Relaxed point defects in CoV3Mn4 (Im-3m)

Each is one defect in a periodic cell, named by the atoms that it adds and removes. Nearby atoms may have rearranged, and its site needn't be the most stable one. Unless it was free, the lattice is the bulk crystal's, which may come from another functional.

One V vacancy (Co8Mn32V23, net moment 42.3 μB), relaxed in r2SCAN:
63
Lattice="5.9029 5.9029 -5.9029 5.9029 5.9029 5.9029 5.9029 -5.9029 5.9029" pbc="T T T"
Co 2.951 2.951 -2.951
V 5.903 2.951 -2.951
V 5.903 5.9 -2.951
Mn 1.479 1.475 -1.47
Mn 10.327 1.475 -1.47
Mn 7.381 4.433 -1.475
Mn 10.327 4.428 -1.47
V 2.951 0 0
V 8.854 0 0
Co 11.806 0.016 0.016
V 2.953 2.951 0.009
V 5.903 2.951 -0.005
V 8.852 2.951 0.009
V 8.854 5.903 0
Co 11.806 5.886 0.016
V 8.856 8.854 -0.009
V 11.806 8.854 0.005
Mn 1.479 -1.47 1.475
Mn 10.327 -1.47 1.475
Mn 4.435 1.467 1.467
Mn 7.371 1.467 1.467
Mn 10.362 1.536 1.536
Mn 13.25 1.536 1.536
Mn 4.435 4.435 1.467
Mn 7.371 4.435 1.467
Mn 10.362 4.367 1.536
Mn 13.25 4.367 1.536
Mn 7.381 7.378 1.47
Mn 10.327 7.373 1.475
Co 2.951 -2.951 2.951
V 5.903 -2.951 2.951
V 2.953 0.009 2.951
V 5.903 -0.005 2.951
V 8.852 0.009 2.951
Co 3.013 2.951 2.951
V 5.903 2.951 2.951
Co 8.793 2.951 2.951
V 8.852 5.894 2.951
V 11.806 5.905 2.951
Mn 7.381 -1.475 4.433
Mn 10.327 -1.47 4.428
Mn 4.435 1.467 4.435
Mn 7.371 1.467 4.435
Mn 10.362 1.536 4.367
Mn 13.25 1.536 4.367
Mn 4.435 4.435 4.435
Mn 7.371 4.435 4.435
Mn 10.362 4.367 4.367
Mn 13.25 4.367 4.367
Mn 10.327 7.373 4.428
Mn 13.284 7.373 4.428
V 5.903 -2.951 5.9
V 8.854 0 5.903
Co 11.806 0.016 5.886
V 8.852 2.951 5.894
V 11.806 2.951 5.905
Co 11.806 5.886 5.886
Mn 7.381 1.47 7.378
Mn 10.327 1.475 7.373
Mn 10.327 4.428 7.373
Mn 13.284 4.428 7.373
V 8.856 -0.009 8.854
V 11.806 0.005 8.854

One Mn vacancy (Co8Mn31V24, net moment 39.3 μB), relaxed in r2SCAN:
63
Lattice="5.9029 5.9029 -5.9029 5.9029 5.9029 5.9029 5.9029 -5.9029 5.9029" pbc="T T T"
Mn 4.433 4.433 -4.425
V 5.938 5.938 -3.035
Co 2.954 2.954 -2.949
V 5.896 2.957 -2.948
Mn 4.407 1.476 -1.456
Mn 7.377 1.477 -1.476
Mn 4.427 4.427 -1.476
Mn 7.379 4.447 -1.496
Mn 7.367 7.367 -1.427
Co 0.045 0.045 0.045
V 2.867 0.036 0.036
V 5.897 2.959 -0.003
V 8.86 2.955 -0.007
Co 5.9 5.9 -0.002
V 8.861 5.9 -0.006
V 8.856 8.856 -0.009
V 2.916 2.916 0.084
Mn 4.407 -1.456 1.476
Mn 7.377 -1.476 1.477
Mn 4.476 1.464 1.464
Mn 7.379 1.476 1.476
Mn 10.281 1.487 1.487
Mn 4.422 4.422 1.474
Mn 7.38 4.427 1.474
Mn 10.35 4.407 1.476
Mn 7.379 7.379 1.476
Mn 10.33 7.377 1.477
V 2.916 0.084 2.916
Co 2.907 2.907 2.907
V 11.89 2.916 2.916
Co 2.954 -2.949 2.954
V 5.896 -2.948 2.957
V 5.897 -0.003 2.959
V 8.86 -0.007 2.955
V 5.894 2.953 2.953
Co 8.857 2.954 2.954
V 5.901 5.901 2.961
V 8.858 5.896 2.957
V 11.802 5.897 2.959
Mn 4.433 -4.425 4.433
Mn 4.427 -1.476 4.427
Mn 7.379 -1.496 4.447
Mn 4.422 1.474 4.422
Mn 7.38 1.474 4.427
Mn 10.35 1.476 4.407
Mn 4.427 4.427 4.427
Mn 7.38 4.433 4.433
Mn 10.33 4.427 4.427
Mn 13.28 4.422 4.422
Mn 7.39 7.39 4.378
V 5.938 -3.035 5.938
Co 5.9 -0.002 5.9
V 8.861 -0.006 5.9
V 5.901 2.961 5.901
V 8.858 2.957 5.896
V 11.802 2.959 5.897
Co 11.804 5.9 5.9
V 14.766 5.901 5.901
Mn 7.367 -1.427 7.367
Mn 7.379 1.476 7.379
Mn 10.33 1.477 7.377
Mn 7.39 4.378 7.39
V 8.856 -0.009 8.856

One Co vacancy (Co7Mn32V24, net moment 41.2 μB), relaxed in r2SCAN:
63
Lattice="5.9029 5.9029 -5.9029 5.9029 5.9029 5.9029 5.9029 -5.9029 5.9029" pbc="T T T"
Mn 5.781 5.781 -5.782
Mn 7.389 7.389 -4.399
Co 2.999 2.999 -2.999
V 5.824 2.988 -2.989
V 5.865 5.865 -3.038
Co 8.844 8.844 -2.959
Co 8.862 2.942 -2.942
V 8.859 5.908 -2.941
Mn 1.46 1.46 -1.46
Mn 4.424 1.481 -1.481
Mn 7.374 1.475 -1.475
Mn 10.302 1.487 -1.487
Mn 7.364 4.426 -1.486
Mn 7.378 7.378 -1.471
Mn 10.329 7.389 -1.461
Mn 4.437 4.437 -1.427
V 2.929 -0.005 0.004
Co 5.906 0.003 -0.004
V 8.941 -0.037 0.037
V 2.948 2.948 -0.015
V 5.903 2.942 -0.01
V 11.801 2.929 0.004
V 8.844 2.956 -0.005
Co 5.906 5.906 -0.004
V 8.845 5.913 -0.001
V 11.768 8.941 0.037
V 8.891 8.891 0.078
Mn 1.589 -1.524 1.524
Mn 4.444 -1.479 1.478
Mn 7.33 -1.466 1.466
Mn 4.43 1.472 1.473
Mn 7.389 1.461 1.477
Mn 10.282 1.589 1.524
Mn 4.424 4.424 1.458
Mn 7.375 4.43 1.473
Mn 10.327 4.444 1.478
Mn 10.34 7.33 1.466
Mn 7.384 7.384 1.478
Mn 13.267 7.389 1.477
V 8.891 -0.079 2.914
V 5.908 2.941 2.947
V 14.747 5.908 2.947
V 5.917 -2.955 2.955
V 5.913 0 2.96
Co 8.844 2.959 2.961
V 11.811 2.956 2.962
V 5.898 5.898 2.974
V 8.851 5.917 2.955
V 11.806 5.913 2.96
Mn 4.379 4.379 4.314
Mn 4.43 -1.473 4.43
Mn 7.384 -1.479 4.422
Mn 7.378 1.471 4.428
Mn 10.329 1.461 4.417
Mn 7.389 4.399 4.416
Mn 10.333 4.43 4.43
Mn 13.292 4.426 4.442
Co 5.906 0.004 5.899
V 8.845 0 5.893
V 8.859 2.941 5.898
V 11.816 2.942 5.902
Mn 7.375 -1.473 7.376
Mn 10.333 1.472 7.375
